Relaxed surfaces of Mg3Mo4N8 (P63/mmc)

Miller indices refer to the conventional cell with roughly a = 5.8 Å, c = 10.6 Å. A slab's termination, or an adsorbate's site, needn't be the most stable one. Unless it was free, the lattice is the bulk crystal's, which may come from another functional.

A (10-12) slab (18 Mg, 24 Mo and 48 N atoms), relaxed in r2SCAN:
90
Lattice="5.8072 0 0 0 14.5714 0 0 0 25.4965" pbc="T T F"
Mg 4.367 6.021 7.382
N 2.933 7.427 7.535
N 1.412 10.298 7.518
N 4.326 10.477 7.533
N 4.426 1.323 7.576
N 5.738 7.425 7.56
Mo 1.428 8.599 7.989
Mo 4.331 8.857 8.163
Mo 2.936 0.661 8.529
Mo 0.062 0.772 8.624
N 1.577 2.056 8.649
Mg 0.005 11.306 8.813
N 2.87 13.327 8.824
N 0.048 13.411 8.841
Mg 2.845 11.232 8.88
Mg 2.613 3.867 9.135
N 4.23 5.323 9.315
N 1.382 5.414 9.455
N 2.865 8.974 9.539
N 5.766 8.95 9.545
Mo 2.803 6.829 9.725
Mo 5.786 6.805 9.76
Mo 1.468 13.616 10.347
Mo 4.348 13.613 10.293
N 2.943 0.576 10.524
N 5.782 0.616 10.622
N 1.439 11.521 10.566
N 4.332 11.531 10.575
Mg 1.443 2.078 11.007
Mg 1.378 9.346 11.024
Mg 4.304 2.062 11.134
Mg 4.357 9.32 11.064
N 2.865 3.586 11.242
N 4.27 7.126 11.152
N 1.423 7.157 11.194
N 5.766 3.59 11.322
Mo 1.384 5.106 11.542
Mo 4.323 5.088 11.489
Mo 5.779 11.838 12.073
Mo 2.884 11.872 12.096
N 4.367 13.331 12.326
N 1.411 13.313 12.355
N 2.874 9.785 12.495
N 5.754 9.827 12.506
Mg 5.8 0.343 12.748
Mg 2.866 7.628 12.748
N 5.754 5.43 12.991
N 2.874 5.472 13.002
N 1.411 1.944 13.141
N 4.367 1.926 13.171
Mo 2.884 3.385 13.4
Mo 5.779 3.419 13.423
Mo 1.384 10.151 13.955
Mo 4.323 10.169 14.008
N 5.766 11.666 14.175
N 1.423 8.099 14.303
N 4.27 8.131 14.345
N 2.865 11.671 14.254
Mg 4.357 5.937 14.432
Mg 4.304 13.195 14.363
Mg 1.378 5.911 14.472
Mg 1.443 13.179 14.489
N 5.782 0.069 14.874
N 1.439 3.736 14.931
N 4.332 3.726 14.921
N 2.943 0.109 14.973
Mo 1.468 1.641 15.149
Mo 4.348 1.644 15.204
Mo 5.786 8.452 15.737
Mo 2.803 8.428 15.771
N 2.865 6.283 15.958
N 5.766 6.307 15.951
N 1.382 9.843 16.041
N 4.23 9.934 16.181
Mg 2.613 11.389 16.362
Mg 2.845 4.025 16.617
N 0.048 1.846 16.656
N 2.87 1.93 16.672
Mg 0.005 3.951 16.683
N 1.577 13.2 16.847
Mo 0.062 14.484 16.873
Mo 2.936 0.025 16.968
Mo 4.331 6.4 17.333
Mo 1.428 6.657 17.507
N 5.738 7.831 17.937
N 4.426 13.933 17.92
N 4.326 4.78 17.964
N 1.412 4.958 17.978
N 2.933 7.83 17.962
Mg 4.367 9.236 18.115

A (10-12) slab (18 Mg, 24 Mo and 48 N atoms), relaxed in r2SCAN with the first 34 atoms held:
90
Lattice="5.8072 0 0 0 14.5714 0 0 0 24.9003" pbc="T T F"
Mo 0 3.407 10.312
Mo 2.904 3.387 10.333
Mo 1.427 10.104 10.929
Mo 4.38 10.104 10.929
N 0 11.601 11.145
N 2.904 11.611 11.188
N 1.473 8.057 11.29
N 4.334 8.057 11.29
Mg 1.452 5.893 11.525
Mg 4.355 5.893 11.525
Mg 1.452 13.178 11.525
Mg 4.355 13.178 11.525
N 1.431 3.728 11.76
N 4.376 3.728 11.76
N 0 0.174 11.862
N 2.904 0.184 11.905
Mo 1.476 1.681 12.121
Mo 4.331 1.681 12.121
Mo 0 8.398 12.717
Mo 2.904 8.378 12.738
N 1.473 9.84 12.991
N 4.334 9.84 12.991
N 0 6.303 13.075
N 2.904 6.346 13.083
Mg 0 4.157 13.344
Mg 2.904 11.443 13.344
N 0 2.011 13.614
N 2.904 1.967 13.606
N 1.473 13.045 13.698
N 4.334 13.045 13.698
Mo 0 14.487 13.971
Mo 2.904 14.507 13.951
Mo 1.476 6.633 14.568
Mo 4.331 6.633 14.568
N 2.904 0.419 7.22
N 0 0.521 7.566
N 1.461 11.636 7.592
N 4.346 11.636 7.592
Mo 1.452 13.641 7.565
Mo 4.355 13.641 7.565
Mg 1.472 2.187 7.874
Mg 4.335 2.187 7.874
N 1.495 7.02 7.975
N 4.312 7.02 7.975
N 0 3.845 8.059
N 2.904 3.818 8.149
Mg 1.412 9.219 8.071
Mg 4.395 9.219 8.071
Mo 1.422 5.329 8.562
Mo 4.386 5.329 8.562
Mo 0 11.832 9.076
Mo 2.904 11.855 9.088
N 2.904 9.717 9.386
N 0 9.774 9.4
N 1.433 13.37 9.421
N 4.374 13.37 9.421
Mg 0 0.439 9.783
Mg 2.904 7.597 9.767
N 1.436 1.965 10.013
N 4.372 1.965 10.013
N 0 5.483 10.021
N 2.904 5.521 10.035
N 1.44 4.545 14.811
N 4.367 4.545 14.811
N 2.904 8.121 14.837
N 0 8.128 14.934
Mg 1.426 9.664 15.076
Mg 4.381 9.664 15.076
Mg 1.444 2.407 15.173
Mg 4.363 2.407 15.173
N 1.468 0.268 15.443
N 4.339 0.268 15.443
N 2.904 11.192 15.433
N 0 11.23 15.497
Mo 1.44 12.785 15.743
Mo 4.367 12.785 15.743
Mo 2.904 4.72 16.204
Mo 0 4.806 16.318
N 2.904 2.941 16.69
N 1.458 6.111 16.731
N 4.35 6.111 16.731
N 0 3.126 16.821
Mg 2.904 0.6 16.937
Mg 0 7.719 17.052
N 2.904 13.004 17.246
N 0 12.974 17.282
Mo 2.904 10.963 17.365
Mo 0 11.131 17.446
N 1.432 9.817 17.552
N 4.375 9.817 17.552

A (0001) slab (12 Mg, 16 Mo and 32 N atoms), relaxed in r2SCAN:
60
Lattice="5.8072 0 0 0 10.0584 0 0 0 25.123" pbc="T T F"
Mg 4.313 2.416 7.57
Mg 0.126 5.027 7.553
Mg 4.299 7.677 7.583
N 5.778 3.347 8.645
N 4.391 5.895 8.6
N 4.381 0.81 8.711
N 2.929 3.373 8.676
N 1.479 5.864 8.696
N 5.783 8.382 8.711
N 1.441 0.823 8.8
N 2.908 8.388 8.763
Mo 0.016 1.646 9.946
Mo 2.859 1.65 9.865
Mo 1.484 4.174 9.913
Mo 4.326 4.217 9.933
Mo 0.034 6.717 9.923
Mo 2.883 6.683 9.918
Mo 1.433 9.21 9.908
Mo 4.36 9.254 9.975
N 2.905 3.314 11.135
N 1.435 5.866 11.147
N 4.379 5.889 11.108
N 1.469 0.852 11.204
N 4.312 0.862 11.168
N 5.799 3.354 11.194
N 2.897 8.375 11.238
N 5.802 8.353 11.162
Mg 2.895 0.012 12.57
Mg 1.445 2.513 12.568
Mg 4.349 2.516 12.555
Mg 5.798 5.017 12.553
Mg 1.449 7.542 12.565
Mg 4.352 7.546 12.558
N 2.895 1.676 13.929
N 4.372 4.178 13.919
N 5.801 6.713 13.885
N 0.001 1.715 13.988
N 1.408 4.167 13.955
N 2.898 6.735 13.961
N 1.475 9.198 14.015
N 4.339 9.222 13.976
Mo 1.456 5.833 15.148
Mo 1.422 0.812 15.19
Mo 4.387 0.855 15.21
Mo 2.919 3.384 15.177
Mo 4.336 5.878 15.215
Mo 2.938 8.37 15.2
Mo 5.787 8.404 15.205
Mo 5.762 3.379 15.258
N 4.345 4.206 16.323
N 0.025 1.657 16.447
N 1.478 4.219 16.412
N 0.005 6.699 16.36
N 2.88 6.706 16.412
N 4.382 9.223 16.427
N 2.874 1.682 16.478
N 1.488 9.192 16.523
Mg 1.395 7.411 17.54
Mg 3.029 0.002 17.57
Mg 1.41 2.613 17.553

A (11-24) slab (36 Mg, 48 Mo and 96 N atoms), relaxed in r2SCAN with the first 60 atoms held:
180
Lattice="10.0584 0 0 0 15.686 0 0 0 25.455" pbc="T T F"
N 4.179 6.446 11.221
N 9.208 6.477 11.193
N 0.85 14.32 11.193
N 5.879 14.289 11.221
Mg 0 0.637 11.271
N 9.208 2.64 11.348
N 4.179 2.671 11.32
Mo 3.353 4.558 11.271
Mo 8.41 4.558 11.271
Mg 0 8.48 11.271
N 0.85 10.483 11.348
N 5.879 10.514 11.32
Mo 1.648 12.401 11.271
Mo 6.706 12.401 11.271
Mo 0.824 3.501 12.23
N 1.701 5.386 12.183
N 6.706 5.411 12.211
Mg 2.515 7.405 12.247
Mg 7.544 7.405 12.247
Mo 9.234 11.344 12.23
N 8.358 13.229 12.183
N 3.353 13.254 12.211
Mg 2.515 15.248 12.247
Mg 7.544 15.248 12.247
N 1.676 1.555 12.283
N 6.73 1.58 12.31
Mo 5.853 3.465 12.263
N 3.329 9.423 12.31
N 8.382 9.398 12.283
Mo 4.205 11.308 12.263
N 4.179 4.327 13.145
N 5.879 12.17 13.145
Mo 3.381 2.408 13.222
Mo 8.382 2.408 13.222
N 9.208 4.296 13.173
Mg 5.029 6.33 13.222
Mo 1.676 10.251 13.222
Mo 6.677 10.251 13.222
N 0.85 12.139 13.173
Mg 5.029 14.173 13.222
N 4.179 0.49 13.3
N 9.208 0.521 13.272
N 5.879 8.333 13.3
N 0.85 8.364 13.272
N 6.73 3.236 14.135
N 3.329 11.079 14.135
Mo 0.824 1.315 14.215
Mo 5.853 1.351 14.182
N 1.676 3.261 14.162
Mg 2.515 5.255 14.198
Mg 7.544 5.255 14.198
N 3.353 7.248 14.234
Mo 4.205 9.194 14.182
Mo 9.234 9.158 14.215
N 8.382 11.104 14.162
Mg 2.515 13.098 14.198
Mg 7.544 13.098 14.198
N 6.706 15.091 14.234
N 8.358 7.273 14.262
N 1.701 15.116 14.262
N 0.924 3.02 7.203
N 9.134 10.863 7.203
N 5.88 2.841 7.338
N 4.386 7.356 7.313
N 4.179 10.684 7.338
N 5.672 15.199 7.313
N 9.345 7.11 7.399
N 0.714 14.953 7.399
Mo 6.573 1.238 7.505
Mg 0.117 5.011 7.47
Mo 3.485 9.081 7.505
Mg 9.942 12.854 7.47
Mo 1.468 1.378 7.661
Mo 8.59 9.221 7.661
N 8.323 1.596 8.064
N 1.735 9.439 8.064
N 3.232 1.752 8.27
N 6.826 9.595 8.27
Mg 2.539 3.929 8.362
Mg 7.437 3.943 8.353
N 1.725 5.909 8.369
N 6.732 5.912 8.4
Mo 5.938 7.707 8.416
Mo 0.821 7.77 8.422
Mg 2.622 11.786 8.353
Mg 7.519 11.772 8.362
N 3.326 13.755 8.4
N 8.333 13.752 8.369
Mo 4.12 15.55 8.416
Mo 9.237 15.613 8.422
N 5.849 0.839 9.329
N 4.188 4.795 9.336
N 9.196 4.793 9.292
Mo 8.4 6.705 9.292
N 4.21 8.682 9.329
N 0.862 12.636 9.292
N 5.87 12.638 9.336
Mo 1.658 14.547 9.292
N 0.766 0.848 9.371
Mg 4.98 2.784 9.355
Mo 3.423 6.693 9.353
N 9.293 8.691 9.371
Mg 5.078 10.627 9.355
Mo 6.635 14.536 9.353
N 1.711 3.716 10.34
N 6.707 3.692 10.312
Mo 0.844 5.606 10.313
Mo 5.875 5.645 10.287
N 1.715 7.574 10.287
N 6.763 7.552 10.27
N 3.351 11.535 10.312
N 8.347 11.559 10.34
Mo 9.214 13.449 10.313
Mo 4.183 13.488 10.287
N 3.295 15.395 10.27
N 8.343 15.417 10.287
Mg 2.53 1.717 10.394
Mg 7.511 1.721 10.374
Mg 2.547 9.564 10.374
Mg 7.528 9.56 10.394
N 4.169 2.172 15.125
N 9.216 2.196 15.114
Mg 10.04 4.205 15.062
N 0.843 10.039 15.114
N 5.889 10.015 15.125
Mg 0.019 12.048 15.062
Mo 3.363 0.285 15.177
Mo 8.414 0.278 15.168
N 0.845 6.175 15.248
N 5.858 6.227 15.216
Mo 1.644 8.121 15.168
Mo 6.696 8.128 15.177
N 9.213 14.018 15.248
N 4.2 14.07 15.216
N 1.692 1.085 16.131
Mg 7.452 3.082 16.092
N 8.31 5.001 16.103
Mo 9.205 7.027 16.141
N 8.367 8.928 16.131
Mg 2.607 10.925 16.092
N 1.749 12.844 16.103
Mo 0.853 14.87 16.141
N 6.711 1.14 16.207
Mg 2.364 3.05 16.171
N 3.229 5.05 16.151
Mo 4.181 7.017 16.193
N 3.347 8.983 16.207
Mg 7.694 10.893 16.171
N 6.829 12.893 16.151
Mo 5.878 14.86 16.193
Mg 4.984 2.037 17.023
Mo 6.617 5.977 17.024
Mg 5.074 9.88 17.023
Mo 3.441 13.82 17.024
N 4.217 0.021 17.139
Mo 1.61 6.024 17.108
N 0.792 7.814 17.077
N 5.841 7.864 17.139
Mo 8.448 13.867 17.108
N 9.266 15.657 17.077
N 5.78 4.153 17.338
N 4.278 11.996 17.338
N 0.744 4.252 17.379
N 9.314 12.095 17.379
Mo 4.045 4.593 17.815
Mo 6.014 12.436 17.815
Mo 9.03 4.591 17.867
Mo 1.028 12.434 17.867
Mg 2.495 0.824 18.028
Mg 7.832 0.984 18.015
N 8.263 6.596 18.047
Mg 7.563 8.667 18.028
Mg 2.226 8.827 18.015
N 1.796 14.439 18.047
N 3.363 2.899 18.125
N 3.253 6.598 18.076
N 6.695 10.742 18.125
N 6.805 14.441 18.076
N 8.27 3.033 18.271
N 1.788 10.876 18.271

A (20-23) slab (30 Mg, 40 Mo and 80 N atoms), relaxed in r2SCAN with the first 60 atoms held:
150
Lattice="5.8072 0 0 2.9036 25.9279 0 0 0 24.8366" pbc="T T F"
Mg 1.452 4.184 10.843
Mg 4.355 4.184 10.843
Mg 2.904 17.148 10.843
N 1.473 2.074 11.38
N 4.334 2.074 11.38
N 5.807 15.017 11.41
N 2.904 15.062 11.412
Mo 2.904 6.832 11.672
Mo 5.807 6.816 11.695
N 1.431 8.298 11.741
N 4.376 8.298 11.741
Mo 4.38 19.771 11.707
Mo 7.234 19.771 11.707
N 5.807 21.284 11.711
N 2.904 21.3 11.752
Mg 5.807 9.935 11.866
Mg 4.355 22.899 11.866
Mg 7.259 22.899 11.866
Mo 1.427 0.098 12.025
Mo 4.38 0.098 12.025
N 1.431 11.571 11.991
N 4.376 11.571 11.991
Mo 5.807 13.054 12.036
N 2.904 24.514 12.021
N 5.807 24.498 11.979
Mo 2.904 13.037 12.059
N 2.904 4.808 12.32
N 5.807 4.852 12.322
N 4.334 17.795 12.352
N 7.28 17.795 12.352
Mg 2.904 2.721 12.888
Mg 4.355 15.685 12.888
Mg 7.259 15.685 12.888
N 4.376 13.575 13.425
N 7.238 13.575 13.425
N 2.904 0.635 13.457
N 5.807 0.59 13.455
Mo 2.904 18.316 13.74
Mo 5.807 18.333 13.717
Mo 1.427 5.344 13.752
Mo 4.38 5.344 13.752
N 2.904 6.873 13.797
N 5.807 6.856 13.756
N 4.334 19.799 13.786
N 7.28 19.799 13.786
Mg 1.452 8.472 13.911
Mg 4.355 8.472 13.911
Mg 2.904 21.436 13.911
N 5.807 10.071 14.024
N 4.334 23.072 14.036
N 7.28 23.072 14.036
N 2.904 10.087 14.066
Mo 1.476 11.599 14.07
Mo 4.331 11.599 14.07
Mo 5.807 24.538 14.104
Mo 2.904 24.555 14.081
N 1.473 3.368 14.397
N 4.334 3.368 14.397
N 5.807 16.309 14.365
N 2.904 16.353 14.367
N 5.807 4.108 7.13
N 2.902 17.782 7.297
N 2.904 24.086 7.355
N 1.494 10.996 7.518
N 4.314 10.996 7.516
Mg 2.904 12.928 7.695
N 5.807 24.212 7.686
N 2.904 1.518 7.752
Mo 2.904 9.627 7.76
Mo 5.807 9.915 7.839
N 4.327 14.548 7.811
N 7.288 14.547 7.812
Mg 4.34 25.797 7.795
Mg 7.275 25.797 7.795
N 5.807 1.469 7.907
Mo 4.353 22.792 7.892
Mo 7.262 22.794 7.892
Mo 1.382 2.985 7.987
Mo 4.425 2.985 7.987
Mo 2.903 16.138 8.007
Mo 5.807 15.78 8.059
N 2.903 7.842 8.192
N 5.807 7.905 8.206
N 4.346 20.848 8.198
N 7.268 20.849 8.198
Mg 5.807 5.805 8.645
Mg 4.299 18.722 8.759
Mg 7.315 18.722 8.759
N 2.904 3.555 9.261
N 4.372 16.521 9.362
N 7.243 16.521 9.362
N 5.807 3.518 9.467
Mo 5.808 21.237 9.649
Mo 1.459 8.267 9.684
Mo 4.349 8.267 9.683
N 2.904 9.821 9.715
Mo 2.904 21.27 9.664
N 5.807 9.902 9.778
N 4.373 22.814 9.768
N 7.241 22.815 9.768
N 1.478 0.053 9.919
N 4.329 0.053 9.919
Mg 1.481 11.427 9.92
Mg 4.326 11.427 9.92
N 2.904 12.965 9.885
Mg 5.807 24.452 9.906
Mo 2.904 1.547 9.955
Mo 5.807 1.512 10.046
N 5.807 12.99 9.954
Mo 4.356 14.499 9.995
Mo 7.259 14.499 9.995
N 5.808 19.26 10.196
N 1.421 6.284 10.255
N 4.387 6.284 10.254
N 2.903 19.228 10.253
Mg 1.456 1.279 14.933
Mg 4.344 1.275 14.952
Mg 5.754 14.214 15.045
Mg 2.961 14.237 15.06
N 5.811 12.124 15.481
N 2.904 12.161 15.498
N 4.37 25.066 15.51
N 7.247 25.063 15.512
Mo 5.783 3.709 15.716
Mo 2.879 3.857 15.826
Mo 7.249 16.703 15.759
Mo 4.369 16.842 15.763
N 4.307 5.232 15.947
Mg 4.353 19.939 15.934
Mg 7.281 19.908 15.947
N 2.903 21.517 15.922
N 1.367 5.163 16.044
N 1.578 8.73 15.97
N 2.879 18.28 15.987
N 5.831 18.334 15.964
Mg 2.593 6.828 16.056
Mo 4.296 23.047 16.091
Mo 7.32 23.038 16.09
Mo 5.954 10.143 16.186
Mo 2.881 10.193 16.188
N 5.822 1.96 16.37
N 7.254 14.937 16.382
N 4.354 15.255 16.507
N 2.934 2.26 16.552
N 5.805 21.932 16.62
N 4.396 9.344 16.889
Mg 7.239 12.832 16.912
Mg 2.909 25.715 16.893
N 2.906 23.66 17.322
N 1.431 10.848 17.398

A (11-22) slab (24 Mg, 32 Mo and 64 N atoms), relaxed in r2SCAN:
120
Lattice="10.0584 0 0 0 12.0366 0 0 0 24.7962" pbc="T T F"
N 2.739 2.269 7.224
N 7.38 8.255 7.187
Mo 0.926 1.624 7.513
Mo 9.187 7.604 7.495
N 0.865 8.31 7.563
N 9.273 2.404 7.692
N 8.492 5.812 7.993
N 1.596 11.871 8.038
N 3.279 5.812 8.099
N 6.846 11.801 8.067
Mg 7.679 3.865 8.492
Mg 2.496 3.986 8.459
Mo 6.884 6.874 8.54
Mg 7.703 9.961 8.521
Mo 8.261 0.846 8.63
Mo 3.205 0.894 8.609
Mg 2.103 9.865 8.561
Mo 1.816 6.925 8.681
N 0.91 5.099 9.245
N 5.943 5.103 9.155
N 4.142 11.18 9.166
N 6.763 2.056 9.294
N 8.49 7.965 9.307
N 3.255 8.112 9.287
N 9.174 11.214 9.259
N 1.599 2.004 9.356
Mo 5.872 0.208 9.795
Mo 4.199 6.213 9.805
Mo 0.762 0.184 9.94
Mg 5.167 3.254 9.875
Mo 9.32 6.185 9.88
Mg 4.894 9.266 9.914
Mg 0.021 3.186 10.006
N 5.945 7.369 10.207
N 4.168 1.386 10.35
N 9.166 1.305 10.463
N 3.422 4.354 10.466
N 8.428 4.374 10.504
N 0.918 7.263 10.501
N 1.651 10.438 10.542
N 6.655 10.396 10.454
Mo 1.744 5.472 11.141
Mo 6.738 5.524 11.106
Mg 7.504 8.558 11.126
Mo 3.325 11.545 11.11
Mg 2.487 2.499 11.206
Mg 7.637 2.492 11.205
Mg 2.497 8.561 11.162
Mo 8.355 11.516 11.15
N 6.662 0.611 11.725
N 3.396 6.591 11.68
N 8.419 6.636 11.738
N 1.683 0.589 11.755
N 0.892 3.718 11.84
N 5.928 3.699 11.775
N 9.167 9.724 11.84
N 4.126 9.772 11.771
Mg 0.006 7.888 12.308
Mo 4.256 4.836 12.371
Mo 9.285 4.814 12.425
Mo 5.809 10.834 12.385
Mo 0.78 10.852 12.411
Mg 5.036 1.762 12.488
N 5.922 5.932 12.956
N 0.899 5.951 13.022
N 6.712 9.061 13.041
N 9.155 11.915 13.026
N 4.138 11.962 12.956
N 3.39 3.013 13.059
N 8.425 3.059 13.116
N 1.633 9.038 13.071
Mg 7.526 1.089 13.634
Mg 2.608 7.158 13.591
Mg 7.516 7.15 13.59
Mo 3.326 10.17 13.646
Mg 2.474 1.091 13.671
Mo 1.709 4.125 13.691
Mo 6.773 4.177 13.655
Mo 8.354 10.141 13.686
N 5.947 2.387 14.296
N 3.399 5.276 14.292
N 8.451 5.295 14.331
N 4.137 8.345 14.333
N 6.68 11.248 14.254
N 1.626 11.291 14.342
N 9.197 8.263 14.446
N 0.915 2.28 14.589
Mg 5.05 6.463 14.79
Mg 9.923 0.384 14.882
Mo 4.291 3.464 14.916
Mg 0.138 6.396 14.922
Mo 5.791 9.465 14.856
Mo 9.229 3.437 14.992
Mo 0.842 9.441 15.001
N 6.628 7.645 15.44
N 8.284 1.538 15.509
N 3.461 1.684 15.489
N 1.734 7.594 15.503
N 4.145 10.472 15.538
N 0.914 4.547 15.641
N 5.939 4.551 15.551
N 9.171 10.506 15.63
Mo 6.845 2.724 16.115
Mo 3.232 8.804 16.166
Mo 8.234 8.755 16.187
Mg 7.132 11.821 16.235
Mo 1.855 2.776 16.257
Mg 7.526 5.664 16.338
Mg 2.65 5.784 16.304
Mg 2.674 11.725 16.275
N 8.308 3.838 16.697
N 1.817 9.885 16.729
N 3.462 3.837 16.803
N 6.626 9.815 16.758
N 4.243 7.246 17.104
N 5.895 1.34 17.233
Mo 4.158 2.046 17.301
Mo 5.956 8.025 17.283
N 2.351 1.395 17.609
N 7.768 7.381 17.572

A (10-13) slab (24 Mg, 32 Mo and 64 N atoms), relaxed in r2SCAN with the first 45 atoms held:
120
Lattice="5.8072 0 0 2.9036 18.4062 0 0 0 25.9055" pbc="T T F"
N 1.473 4.521 10.834
N 4.334 4.521 10.834
N 5.807 17.893 10.927
N 2.904 17.895 10.971
Mo 2.904 5.903 11.371
Mo 5.807 5.88 11.387
N 2.904 7.963 11.435
N 5.807 8.005 11.451
Mg 1.452 0.958 11.611
Mg 4.355 0.958 11.611
Mg 5.807 10.161 11.611
N 5.807 12.318 11.771
N 2.904 12.359 11.788
Mo 5.807 14.443 11.835
Mo 2.904 14.419 11.851
N 2.904 2.428 12.251
N 5.807 2.43 12.295
N 4.334 15.802 12.388
N 7.28 15.802 12.388
Mo 1.427 3.854 12.803
Mo 4.38 3.854 12.803
N 1.473 5.932 12.854
N 4.334 5.932 12.854
Mg 1.452 8.1 13.051
Mg 4.355 8.1 13.051
Mg 2.904 17.303 13.051
N 4.376 10.269 13.249
N 7.238 10.269 13.249
Mo 4.331 12.347 13.3
Mo 7.284 12.347 13.3
N 1.431 0.398 13.715
N 4.376 0.398 13.715
N 2.904 13.771 13.807
N 5.807 13.772 13.852
Mo 2.904 1.758 14.268
Mo 5.807 1.781 14.252
N 5.807 3.841 14.315
N 2.904 3.882 14.332
Mg 2.904 6.039 14.492
Mg 4.355 15.242 14.492
Mg 7.259 15.242 14.492
N 2.904 8.196 14.651
N 5.807 8.237 14.668
Mo 2.904 10.32 14.716
Mo 5.807 10.297 14.732
N 1.444 0.286 7.445
N 4.363 0.286 7.445
Mg 5.807 7.694 7.43
Mg 4.364 16.651 7.357
Mg 7.25 16.651 7.357
N 5.807 3.578 7.688
Mo 1.472 2.226 7.82
Mo 4.335 2.226 7.82
N 1.464 8.977 7.895
N 4.343 8.977 7.895
N 2.904 3.613 8.166
N 5.807 11.942 8.467
N 2.904 12.017 8.593
Mo 2.904 10.178 8.693
Mo 5.807 10.209 8.677
Mg 1.437 5.044 8.808
Mg 4.37 5.044 8.808
Mg 2.904 14.18 8.831
N 2.904 16.422 8.806
N 5.807 16.49 8.811
Mo 2.904 0.158 8.97
Mo 5.807 0.186 8.985
N 5.807 6.56 9.2
N 2.904 6.564 9.333
N 1.472 1.59 9.607
N 4.336 1.59 9.607
Mo 1.494 7.972 9.925
Mo 4.313 7.972 9.925
N 4.363 10.075 10.118
N 7.251 10.075 10.118
Mg 4.362 12.238 10.213
Mg 7.253 12.238 10.213
Mg 2.904 3.074 10.302
N 4.341 14.377 10.332
N 7.273 14.377 10.332
Mo 4.376 16.464 10.393
Mo 7.238 16.464 10.393
N 2.904 16.702 15.141
N 5.807 16.677 15.235
N 4.367 11.68 15.294
N 7.247 11.68 15.294
Mo 4.368 18.126 15.708
Mo 7.247 18.126 15.708
N 1.438 1.821 15.764
N 4.369 1.821 15.764
Mg 5.807 13.128 15.804
Mg 1.46 3.966 15.924
Mg 4.347 3.966 15.924
N 1.469 6.151 15.968
N 4.338 6.151 15.968
Mo 1.416 8.221 16.173
Mo 4.391 8.221 16.173
N 4.39 14.682 16.497
N 7.225 14.682 16.497
N 2.904 9.603 16.75
N 5.807 9.627 16.782
Mo 2.904 16.118 17.164
N 5.807 18.077 17.18
N 2.904 18.166 17.171
Mg 5.807 1.893 17.325
Mg 4.333 11.051 17.348
Mg 7.282 11.051 17.348
Mo 5.807 16.2 17.265
Mo 5.807 5.974 17.438
N 5.807 4.117 17.491
Mo 2.904 6.1 17.56
N 2.904 4.365 17.676
N 5.807 12.646 17.925
N 1.374 7.152 18.144
N 4.433 7.152 18.144
Mo 4.275 13.929 18.214
Mo 7.339 13.929 18.214
N 2.904 12.521 18.434
N 4.331 15.697 18.731
N 7.283 15.697 18.731
